Relaxed structures from a DFT study of one Cs atom on free-standing pristine graphene

They can include metastable forms and reference structures, such as a clean host or a free molecule. Learned potentials proposed many of the starting structures, and made any amorphous part.

A slab (C72Cs), relaxed in r2SCAN+rVV10:
73
Lattice="14.7285 0 0 -7.3642 12.7552 0 0 0 14" pbc="T T F"
C 13.517 0.695 5.544
C 0.019 1.406 5.55
C 12.286 1.406 5.541
C 12.287 2.827 5.542
C -1.211 3.537 5.547
C 1.247 0.697 5.599
C 8.606 0.698 5.643
C 11.059 0.697 5.59
C 2.474 1.407 5.625
C 9.832 1.407 5.615
C 0.02 2.827 5.551
C 2.474 2.825 5.627
C 9.832 2.825 5.616
C 1.247 3.536 5.602
C 8.606 3.534 5.644
C 11.059 3.536 5.592
C -1.211 4.955 5.598
C 1.246 4.953 5.625
C 11.061 4.953 5.618
C -2.44 5.662 5.62
C 0.017 5.662 5.624
C 9.833 5.661 5.644
C -2.439 7.078 5.646
C 0.017 7.078 5.648
C 6.153 9.201 5.647
C 4.925 9.909 5.639
C 7.38 9.909 5.641
C -4.892 11.327 5.646
C 2.47 11.327 5.641
C 4.924 11.325 5.613
C 7.382 11.325 5.616
C -6.119 12.035 5.62
C 1.242 12.036 5.649
C 3.696 12.034 5.613
C 6.153 12.033 5.591
C 3.7 0.698 5.65
C 6.153 0.698 5.665
C 4.926 1.408 5.662
C 7.379 1.408 5.657
C 4.927 2.824 5.662
C 7.38 2.824 5.658
C 3.7 3.534 5.652
C 6.153 3.534 5.665
C 3.699 4.951 5.657
C 6.153 4.951 5.666
C 8.607 4.951 5.651
C 2.472 5.661 5.65
C 4.926 5.66 5.666
C 7.38 5.66 5.663
C 2.471 7.077 5.659
C 4.926 7.076 5.664
C 7.381 7.076 5.662
C 9.835 7.077 5.655
C -3.667 7.786 5.657
C -1.211 7.786 5.654
C 1.244 7.786 5.658
C 3.698 7.785 5.661
C 6.153 7.785 5.661
C 8.607 7.785 5.66
C -3.666 9.202 5.663
C -1.211 9.203 5.665
C 1.243 9.202 5.662
C 3.698 9.202 5.653
C 8.609 9.202 5.654
C -4.893 9.91 5.656
C -2.439 9.911 5.666
C 0.016 9.911 5.665
C 2.47 9.91 5.653
C -2.438 11.328 5.666
C 0.016 11.328 5.663
C -3.665 12.036 5.655
C -1.211 12.037 5.667
Cs 13.475 2.124 8.459

A slab (C72Cs), relaxed in r2SCAN+rVV10:
73
Lattice="14.7285 0 0 -7.3642 12.7552 0 0 0 14" pbc="T T F"
C 1.238 0.725 5.546
C 13.505 0.725 5.544
C 0.007 1.436 5.546
C 7.372 11.349 5.543
C -6.127 12.06 5.545
C 6.141 12.059 5.542
C 3.693 0.724 5.616
C 6.145 0.723 5.649
C 8.598 0.723 5.647
C 11.051 0.723 5.613
C 2.466 1.434 5.595
C 4.918 1.433 5.64
C 9.824 1.433 5.637
C 12.277 1.434 5.591
C 4.918 2.85 5.646
C 9.825 2.849 5.644
C 0.007 2.853 5.594
C 2.464 2.852 5.617
C 12.279 2.851 5.615
C -1.222 3.561 5.616
C 1.236 3.561 5.617
C 3.691 3.559 5.64
C 11.052 3.559 5.639
C -1.22 4.977 5.64
C 1.235 4.977 5.64
C 3.69 4.976 5.649
C 11.053 4.976 5.649
C -2.448 5.684 5.65
C 0.007 5.685 5.646
C 2.463 5.684 5.649
C 4.916 7.1 5.646
C 7.372 7.1 5.641
C 9.827 7.1 5.647
C -3.675 7.809 5.648
C 3.689 7.809 5.646
C 6.144 7.808 5.635
C 8.599 7.808 5.636
C -3.673 9.225 5.638
C 3.688 9.225 5.634
C 6.143 9.224 5.61
C 8.6 9.224 5.612
C -4.901 9.933 5.614
C -2.447 9.935 5.644
C 2.461 9.935 5.641
C 4.915 9.933 5.61
C 7.371 9.931 5.589
C -4.898 11.35 5.592
C -2.446 11.352 5.639
C 2.46 11.352 5.635
C 4.913 11.35 5.588
C -3.672 12.061 5.615
C -1.219 12.062 5.649
C 1.234 12.062 5.647
C 3.686 12.061 5.611
C 7.371 1.432 5.653
C 7.372 2.849 5.655
C 6.144 3.558 5.655
C 8.598 3.558 5.654
C 6.144 4.975 5.655
C 8.599 4.975 5.655
C 4.917 5.684 5.653
C 7.371 5.683 5.653
C 9.826 5.684 5.653
C -2.447 7.101 5.654
C 0.007 7.101 5.655
C 2.462 7.101 5.653
C -1.22 7.81 5.656
C 1.235 7.81 5.655
C -1.219 9.226 5.654
C 1.234 9.226 5.653
C 0.007 9.935 5.654
C 0.007 11.352 5.652
Cs 0.001 0.015 8.458
